Relaxed structures: amorphous Ge36Si27Se37

A learned potential made each cell by melting and quenching, and DFT then relaxed it at 0 K.

A cell of the glass, with its volume free (36 Ge, 37 Se and 27 Si atoms), relaxed in r2SCAN+rVV10:
100
Lattice="13.5367 0 0 0 13.5367 0 0 0 13.5367" pbc="T T T"
Ge 5.654 7.665 0.125
Si 7.262 2.062 0.28
Ge 2.767 10.502 0.269
Se 12.795 11.855 0.36
Se 5.569 5.298 0.755
Si 11.556 0.111 0.916
Si 1.556 7.142 0.953
Se 9.322 9.102 0.953
Si 7.599 4.331 1.09
Ge 0.95 1.891 1.328
Se 12.071 4.692 1.277
Se 3.584 8.421 1.412
Si 7.091 9.25 1.47
Ge 6.065 11.483 1.517
Si 2.64 0.109 1.57
Ge 7.287 0.119 1.702
Se 9.631 13.124 2.295
Ge 1.848 11.448 2.452
Se 12.761 0.864 2.756
Se 1.941 3.457 2.783
Si 0.068 4.734 2.98
Se 0.89 6.901 3.141
Se 8.425 4.468 3.258
Si 9.331 9.154 3.262
Ge 4.336 11.566 3.354
Se 4.02 0.542 3.522
Ge 10.933 2.552 3.608
Ge 6.4 1.219 3.711
Se 7.142 8.628 3.704
Se 12.259 11.173 3.737
Se 10.928 7.663 3.937
Si 10.008 11.331 3.896
Se 5.125 5.225 3.99
Si 6.623 3.54 4.421
Se 12.44 4.104 4.818
Se 3.792 8.016 5.329
Si 9.238 12.563 5.715
Ge 6.933 13.375 5.661
Se 1.505 0.657 5.822
Ge 10.833 0.92 5.78
Se 1.573 10.422 5.776
Ge 5.044 11.73 5.803
Si 4.082 5.817 5.897
Se 2.304 4.487 6.105
Ge 12.932 11.329 6.062
Si 10.929 7.804 6.24
Si 2.646 12.289 6.591
Se 6.853 3.583 6.685
Se 8.903 6.832 6.708
Si 13.006 0.092 6.838
Se 12.808 6.679 6.893
Ge 11.453 9.917 7.295
Si 4.332 8.405 7.515
Ge 7.162 1.342 7.597
Ge 5.876 10.243 7.634
Ge 9.644 11.432 7.791
Se 9.669 1.746 7.86
Se 4.908 6.212 8.105
Se 13.095 3.253 8.304
Ge 1.725 4.321 8.465
Se 2.383 8.662 8.618
Si 8.855 7.652 8.866
Ge 8.051 9.926 8.868
Si 13.427 1.107 8.996
Ge 2.712 12.21 8.993
Se 3.401 2.664 9.067
Ge 12.608 7.093 9.277
Ge 12.728 9.507 9.325
Ge 5.09 11.85 9.321
Ge 9.979 13.332 9.318
Si 2.148 0.871 9.678
Ge 5.952 0.7 9.816
Ge 6.792 6.71 9.848
Se 10.361 4.561 9.925
Ge 1.021 5.91 10.296
Ge 1.001 10.904 10.301
Se 6.593 4.407 10.491
Ge 10.502 6.93 10.643
Si 11.874 0.462 10.653
Si 2.723 7.6 10.695
Si 8.121 0.095 10.769
Se 11.225 10.076 11.117
Ge 5.068 7.994 11.222
Ge 5.614 10.421 11.2
Si 8.707 4.171 11.36
Ge 8.002 9.888 11.392
Ge 12.674 11.929 11.499
Ge 1.43 3.973 11.792
Se 1.927 0.58 11.98
Si 1.711 9.321 11.996
Ge 8.875 1.947 12.08
Se 8.553 12.089 12.395
Si 11.231 1.629 12.621
Se 5.075 2.197 13.018
Si 3.906 0.2 13.122
Si 4.762 11.57 13.068
Ge 13.043 3.201 13.202
Se 9.072 5.462 13.255
Se 0.014 8.327 13.262
Se 2.539 5.449 13.399

A cell of the glass, with its volume free (36 Ge, 37 Se and 27 Si atoms), relaxed in r2SCAN+rVV10:
100
Lattice="13.6916 0 0 0 13.6916 0 0 0 13.6916" pbc="T T T"
Si 10.526 9.856 0.076
Ge 2.477 7.08 0.196
Se 6.964 4.729 0.469
Ge 6.729 2.051 0.576
Si 1.696 12.312 0.592
Si 10.161 6.338 0.793
Ge 3.972 11.669 0.948
Se 11.445 1.175 1.006
Si 13.633 1.82 1.048
Ge 0.416 10.385 1.341
Ge 5.89 13.212 1.269
Ge 4.679 5.417 1.39
Si 5.64 7.713 1.411
Si 11.321 3.37 1.721
Se 4.511 1.606 1.807
Se 1.277 0.315 2.095
Ge 8.402 5.648 2.171
Se 11.848 6.944 2.171
Ge 4.151 9.548 2.212
Se 1.868 8.675 2.297
Se 10.33 10.303 2.389
Se 13.488 3.59 2.474
Ge 7.992 2.059 2.77
Se 7.434 7.78 2.895
Si 12.535 10.587 3.23
Si 9.571 3.775 3.252
Se 9.414 0.187 3.413
Ge 5.22 4.77 3.749
Ge 5.832 12.543 3.673
Ge 10.511 8.119 3.888
Se 2.799 4.651 4.068
Si 4.573 10.639 4.308
Se 12.576 12.653 4.261
Ge 4.94 1.022 4.385
Si 6.463 2.797 4.461
Se 12.721 8.968 4.76
Ge 7.942 12.755 4.891
Se 2.657 11.33 5.391
Se 6.077 6.174 5.479
Si 9.858 3.492 5.581
Se 9.4 10.843 5.676
Se 2.122 7.765 6.012
Se 5.834 9.735 5.984
Si 11.317 12.123 6.114
Si 2.708 5.535 6.16
Se 11.589 2.129 6.291
Se 3.505 1.036 6.366
Si 7.748 2.856 6.402
Se 10.576 5.561 6.469
Ge 8.07 0.529 6.817
Se 0.823 4.186 6.822
Si 3.981 10.512 7.1
Si 10.443 0.347 7.175
Ge 4.959 5.061 7.326
Ge 10.121 8.895 7.459
Se 12.847 11.136 7.535
Si 4.103 2.76 7.793
Se 7.946 7.791 7.876
Si 2.988 8.6 7.991
Si 7.186 4.275 8.171
Si 8.914 5.826 8.202
Se 12.859 7.277 8.285
Ge 12.344 4.887 8.353
Ge 6.641 13.497 8.658
Ge 2.012 3.426 8.796
Ge 4.776 11.856 8.94
Ge 4.126 6.693 8.973
Se 0.925 1.297 9.134
Ge 5.496 1.775 9.523
Se 6.012 9.842 9.493
Ge 10.811 13.471 9.514
Si 11.918 11.304 9.646
Ge 10.21 9.658 9.851
Ge 1.688 9.157 10.003
Si 2.292 5.485 10.066
Si 0.515 7.106 10.139
Se 9.975 5.565 10.232
Se 7.189 3.295 10.259
Se 8.414 13.32 10.413
Si 3.568 12.7 10.947
Ge 0.077 10.788 11.065
Se 11.525 1.342 11.151
Si 10.573 7.617 11.188
Si 0.128 1.045 11.258
Ge 4.881 7.091 11.294
Ge 8.669 11.038 11.26
Se 4.416 1.076 11.557
Ge 6.472 10.171 11.843
Se 3.606 5.024 11.913
Ge 1.308 12.72 11.865
Ge 3.109 8.74 11.999
Ge 12.887 7.348 12.082
Ge 4.26 10.932 12.393
Se 0.759 2.659 12.736
Ge 6.722 7.94 12.866
Si 9.233 7.945 13.069
Ge 12.862 9.578 13.052
Se 9.807 11.938 13.148
Se 10.758 4.385 13.424
Se 0.335 5.963 13.635

A cell of the glass, with its volume free (36 Ge, 37 Se and 27 Si atoms), relaxed in r2SCAN+rVV10:
100
Lattice="13.6394 0 0 0 13.6394 0 0 0 13.6394" pbc="T T T"
Ge 4.666 1.561 0.406
Se 9.921 2.968 0.429
Ge 10.234 11.15 0.366
Se 0.45 1.008 0.585
Ge 12.15 6.562 0.632
Se 0.728 9.758 0.677
Si 9.105 0.867 0.868
Se 10.974 13.227 1.279
Si 13.54 3.027 1.522
Se 8.483 6.074 1.9
Se 4.183 9.619 1.947
Se 5.562 3.121 1.975
Si 3.484 7.421 2.076
Ge 13.529 7.988 2.137
Se 3.39 13.481 2.193
Si 10.689 5.587 2.314
Ge 11.26 3.21 2.434
Ge 9.414 10.292 2.612
Si 1.374 0.944 2.707
Se 1.728 3.217 2.938
Ge 8.192 0.808 3.062
Se 5.109 6.222 3.192
Se 1.65 6.797 3.24
Ge 8.79 7.922 3.425
Si 6.077 1.743 3.72
Ge 8.077 12.1 3.806
Se 11.38 10.721 3.913
Si 10.009 1.985 4.128
Si 4.55 9.841 4.18
Se 0.029 13.629 4.168
Si 4.557 0.034 4.265
Ge 12.499 8.697 4.335
Se 10.816 6.852 4.358
Si 5.319 7.732 4.877
Ge 5.874 11.699 4.851
Se 9.072 3.821 5.134
Se 2.619 10.397 5.225
Se 5.782 3.251 5.5
Se 7.534 7.735 5.49
Ge 10.815 0.464 5.801
Se 9.107 12.406 5.936
Se 3.248 0.516 6.05
Ge 3.104 3.011 6.021
Se 0.069 2.899 6.247
Se 3.991 6.995 6.564
Si 13.077 0.682 6.74
Se 0.42 6.184 6.698
Ge 12.792 8.25 6.895
Ge 3.179 9.138 7.215
Si 9.371 3.461 7.382
Se 11.866 11.505 7.352
Ge 6.179 11.576 7.381
Si 6.02 2.425 7.728
Ge 0.532 12.148 7.676
Si 12.962 4.48 7.844
Si 10.116 1.318 7.892
Ge 0.957 9.56 7.943
Se 10.758 5.119 8.101
Se 3.99 3.278 8.536
Se 7.458 4.072 8.48
Ge 6.383 0.125 8.572
Ge 7.868 10.092 8.595
Ge 8.721 7.696 8.762
Ge 11.099 8.362 8.829
Ge 4.49 10.437 8.788
Se 12.119 1.343 8.929
Si 8.669 0.17 9.296
Si 11.342 10.723 9.428
Se 5.495 7.015 9.824
Si 9.244 11.606 9.872
Ge 1.115 12.645 10.016
Si 13.442 5.112 10.08
Se 2.073 5.479 10.336
Ge 6.181 9.372 10.31
Si 3.36 11.861 10.34
Si 12.61 7.315 10.384
Ge 0.657 9.013 10.364
Se 1.126 1.335 10.52
Ge 3.419 1.809 10.52
Si 4.944 13.596 10.579
Ge 13.097 11.094 11.012
Se 8.927 1.551 11.106
Ge 8.922 8.096 11.416
Si 6.362 5.848 11.556
Se 5.868 3.605 11.658
Se 12.437 3.797 11.653
Se 8.596 5.67 11.75
Ge 8.578 11.47 12.162
Ge 11.304 7.89 12.344
Ge 2.28 8.904 12.258
Si 3.716 3.19 12.457
Se 3.486 10.939 12.475
Si 7.969 0.123 12.628
Si 2.271 5.066 12.589
Ge 7.108 9.491 12.711
Ge 5.669 13.195 12.934
Ge 12.236 10.077 13.062
Si 3.374 6.974 13.418
Ge 0.017 4.743 13.491
Se 5.642 6.8 13.489

A cell of the glass, with its volume free (36 Ge, 37 Se and 27 Si atoms), relaxed in r2SCAN+rVV10:
100
Lattice="13.6026 0 0 0 13.6026 0 0 0 13.6026" pbc="T T T"
Si 12.683 3.595 0.087
Se 12.056 12.329 0.119
Ge 1.997 8.04 0.357
Si 10.133 11.123 0.51
Ge 5.961 0.741 0.658
Se 1.084 10.254 0.673
Se 3.95 2.155 0.831
Se 7.714 7.092 1.049
Ge 4.488 4.409 1.089
Se 4.117 8.765 1.491
Si 0.75 6.472 1.688
Se 10.476 9.157 1.677
Si 7.185 10.893 1.817
Se 8.89 12.434 1.888
Se 10.089 1.907 2.034
Si 12.228 2.689 2.24
Si 2.648 10.436 2.317
Ge 2.375 4.836 2.433
Ge 6.159 5.789 2.442
Se 3.469 12.526 2.389
Si 8.309 8.868 2.512
Se 0.3 1.237 2.81
Se 6.555 0.94 3.075
Ge 5.779 12.333 3.235
Se 10.924 5.794 3.279
Ge 12.828 7.349 3.479
Ge 4.711 7.475 3.613
Si 1.451 3.026 3.722
Se 7.396 4.272 3.776
Si 11.792 3.884 4.182
Se 1.93 9.724 4.361
Ge 2.992 6.042 4.508
Se 3.307 2.128 4.664
Ge 8.881 8.142 4.852
Se 5.643 9.097 4.918
Se 11.704 11.058 5.027
Si 0.759 6.553 5.142
Ge 11.375 8.613 5.189
Se 9.314 0.875 5.276
Si 0.188 4.29 5.298
Ge 8.077 5.746 5.546
Si 5.336 12.274 5.602
Ge 3.066 11.412 5.656
Se 1.373 13.059 5.84
Si 10.613 2.694 5.865
Se 5.727 0.878 6.304
Si 13.337 11.601 6.534
Si 3.914 5.237 6.608
Ge 2.913 3.001 6.89
Se 9.72 4.54 6.913
Ge 8.139 9.185 7.029
Ge 7.086 11.431 6.982
Ge 6.257 5.508 7.305
Ge 0.74 7.485 7.313
Ge 8.629 13.398 7.309
Si 0.587 3.385 7.405
Ge 12.287 1.91 7.459
Ge 10.831 7.53 7.478
Si 0.693 9.832 7.795
Se 2.979 10.541 7.976
Si 4.583 1.777 8.095
Si 2.855 6.729 8.089
Ge 12.399 13.149 8.083
Ge 6.527 7.776 8.391
Ge 10.141 9.714 8.462
Si 4.209 8.54 8.663
Ge 10.275 12.217 8.746
Ge 12.69 6.467 8.771
Se 8.157 1.931 8.866
Ge 6.168 3.455 8.896
Se 6.331 11.084 9.263
Se 11.42 2.675 9.636
Se 3.791 0.406 9.741
Ge 0.113 4.339 9.673
Se 0.399 13.564 9.841
Se 13.449 10.213 9.905
Se 2.564 5.578 10.07
Si 5.724 12.974 10.422
Si 13.086 8.033 10.504
Se 8.442 5.442 10.744
Ge 7.486 7.613 10.707
Si 7.606 0.699 10.782
Ge 9.54 9.035 10.765
Se 3.722 9.036 10.887
Ge 9.43 12.799 10.947
Si 12.63 1.284 11.07
Ge 6.631 3.997 11.373
Ge 1.818 7.561 11.407
Se 11.402 8.056 12.054
Si 8.869 10.861 12.173
Si 11.002 0.258 12.36
Se 4.883 5.28 12.447
Se 4.962 12.108 12.385
Se 0.536 2.213 12.533
Ge 5.832 8.059 12.615
Ge 7.468 2.087 12.745
Se 10.695 4.053 12.7
Ge 6.655 10.462 13.035
Se 13.582 5.668 13.3
Si 9.818 2.038 13.357

A cell of the glass, with its volume free (36 Ge, 37 Se and 27 Si atoms), relaxed in r2SCAN+rVV10:
100
Lattice="13.6237 0 0 0 13.6237 0 0 0 13.6237" pbc="T T T"
Se 3.232 3.994 0.202
Ge 5.427 0.083 0.298
Si 6.732 8.86 0.292
Ge 10.793 1.342 0.35
Ge 10.665 3.836 0.42
Se 10.585 7.643 0.418
Si 5.119 11.315 0.424
Ge 5.453 6.803 0.573
Si 2.193 6.011 0.68
Se 2.919 10.903 0.944
Ge 1.365 0.934 1.037
Si 7.596 0.74 1.238
Si 7.079 3.029 1.259
Ge 12.579 4.787 1.54
Se 12.761 11.878 1.606
Se 8.76 4.58 1.729
Si 3.642 0.649 1.828
Se 6.477 10.35 2.045
Ge 0.378 2.906 2.118
Ge 9.728 13.616 2.217
Se 0.018 8.655 2.48
Ge 11.211 8.781 2.612
Si 2.949 12.245 2.813
Si 0.738 13.018 2.779
Ge 2.517 5.866 3.027
Ge 5.035 6.1 3.042
Ge 10.903 11.388 2.996
Ge 5.735 3.717 3.187
Ge 3.839 2.219 3.604
Si 1.977 3.673 3.767
Si 12.303 5.621 3.793
Si 12.669 2.077 3.904
Si 0.576 7.011 4.003
Se 10.419 1.511 4.068
Ge 9.611 3.964 4.063
Se 10.52 7.079 4.195
Se 3.52 8.793 4.401
Se 7.207 0.762 4.654
Se 0.153 0.312 4.817
Si 3.675 11.148 4.756
Ge 7.352 3.204 4.979
Ge 5.775 7.551 5.099
Se 11.541 11.344 5.215
Se 12.567 3.868 5.473
Se 5.766 11.327 5.487
Se 3.812 0.842 5.586
Ge 1.464 4.275 6.085
Ge 9.282 10.732 6.095
Se 0.432 7.689 6.219
Se 1.884 11.23 6.217
Si 2.286 8.974 6.36
Se 4.714 5.795 6.532
Ge 8.333 13.365 6.605
Ge 2.168 2.026 6.982
Se 9.352 1.904 7.478
Ge 6.982 3.042 7.471
Se 7.059 9.384 7.975
Se 10.617 10.051 8.029
Ge 5.224 11.12 7.958
Se 6.366 13.446 8.212
Se 10.157 5.808 8.286
Se 4.053 2.691 8.444
Se 3.306 8.837 8.389
Se 12.651 12.972 8.599
Ge 0.57 1.263 8.81
Se 12.697 3.153 8.796
Ge 7.945 4.927 8.805
Ge 4.475 6.729 8.78
Si 8.782 9.845 9.353
Si 9.194 1.452 9.735
Se 2.852 12.525 9.733
Ge 0.747 11.162 9.761
Se 2.616 5.761 10.04
Ge 6.67 6.585 10.159
Si 7.339 0.084 10.299
Ge 10.894 13.427 10.332
Si 10.562 6.607 10.388
Se 12.423 7.867 10.367
Si 1.996 0.767 10.692
Si 3.807 2.234 10.677
Ge 8.927 11.822 10.745
Ge 8.57 3.509 10.791
Ge 8.647 7.967 10.812
Si 12.306 3.231 11.033
Si 3.736 4.425 11.562
Si 5.728 1.249 11.736
Ge 10.517 4.609 11.717
Ge 12.194 1.04 12.007
Se 0.528 4.118 12.016
Ge 5.839 5.374 12.147
Se 0.214 11.508 12.135
Se 5.734 10.101 12.193
Si 0.67 0.103 12.485
Si 6.875 3.22 12.481
Ge 12.876 8.264 12.783
Se 8.757 0.746 12.851
Se 9.606 11.041 12.943
Si 8.885 8.885 13.006
Si 0.043 5.955 13.384
Se 3.361 7.729 13.416

A cell of the glass, with its volume free (36 Ge, 37 Se and 27 Si atoms), relaxed in r2SCAN+rVV10:
100
Lattice="13.5544 0 0 0 13.5544 0 0 0 13.5544" pbc="T T T"
Se 6.991 13.36 0.004
Ge 5.214 7.434 0.203
Si 4.699 13.119 0.211
Ge 6.024 3.49 0.432
Ge 1.64 11.265 0.399
Se 3.373 3.515 0.456
Ge 12.88 10.594 0.474
Si 2.898 7.742 0.824
Ge 1.447 0.127 0.93
Si 10.824 3.232 0.914
Si 12.204 8.333 0.873
Ge 6.142 9.68 0.899
Si 3.498 1.392 1.172
Se 6.67 5.954 1.399
Ge 11.584 12.442 1.524
Se 11.403 5.258 1.838
Ge 10.062 8.84 1.791
Si 2.883 9.88 1.854
Se 1.733 6.234 2.128
Ge 4.72 11.433 2.054
Se 6.736 2.085 2.454
Se 10.045 1.815 2.552
Si 10.111 11.067 2.733
Ge 0.038 7.865 2.774
Si 13.437 13.534 2.771
Si 4.616 1.91 3.161
Ge 7.119 9.577 3.233
Se 8.063 11.8 3.305
Si 1.43 9.587 3.687
Se 0.863 3.76 3.821
Ge 9.026 8.064 3.887
Se 4.637 4.069 3.992
Ge 10.834 5.065 4.145
Ge 4.223 7.84 4.274
Ge 0.271 11.605 4.28
Si 13.376 1.803 4.356
Se 8.59 5.776 4.416
Ge 11.136 2.562 4.532
Se 4.109 0.274 4.734
Ge 11.461 11.011 4.679
Se 5.367 9.95 4.767
Se 12.472 6.905 4.851
Ge 2.758 3.749 5.309
Ge 10.816 8.744 5.461
Se 2.247 8.68 5.589
Se 7.833 2.144 6.225
Ge 10.053 1.267 6.346
Si 3 1.566 6.26
Se 10.155 12.369 6.257
Ge 0.69 1.052 6.465
Ge 4.929 6.899 6.618
Si 0.755 12.234 6.566
Se 2.8 5.461 7.127
Se 6.479 12.331 7.202
Se 6.42 5.239 7.556
Se 10.279 6.129 7.723
Se 2.715 11.834 7.708
Si 6.637 0.984 7.786
Si 10.87 8.354 7.832
Se 5.121 8.917 8.017
Ge 4.445 1.978 8.083
Se 13.35 4.463 8.32
Ge 12.857 11.503 8.343
Si 4.492 4.377 8.411
Si 11.049 1.53 8.547
Ge 13.396 2.086 8.523
Se 12.945 9.053 8.48
Se 9.043 9.195 8.882
Si 11.416 5.02 9.411
Si 7.204 12.101 9.361
Ge 11.087 12.839 9.422
Ge 1.243 12.269 9.634
Si 9.313 11.282 9.806
Se 7.473 0.774 9.929
Se 10.139 3.137 9.896
Ge 3.744 1.205 10.279
Si 4.921 8.814 10.265
Ge 1.257 1.147 10.354
Se 2.555 9.025 10.61
Si 4.146 4.986 10.651
Si 5.773 11.009 10.872
Se 7.578 5.996 11.022
Se 11.323 6.673 10.992
Se 1.946 5.323 11.109
Se 5.207 2.977 11.202
Si 5.505 6.795 11.421
Si 4.228 12.661 11.511
Ge 2.291 11.278 11.577
Se 12.483 10.716 11.682
Si 11.964 12.956 11.672
Ge 9.395 10.815 12.182
Ge 1.611 7.388 12.345
Ge 0.089 0.904 12.536
Si 7.1 11.2 12.811
Ge 12.844 6.425 12.936
Se 9.01 3.431 13.144
Se 10.189 13.188 13.156
Ge 8.648 5.99 13.258
Ge 8.668 8.714 13.321
Se 12.915 3.011 13.472
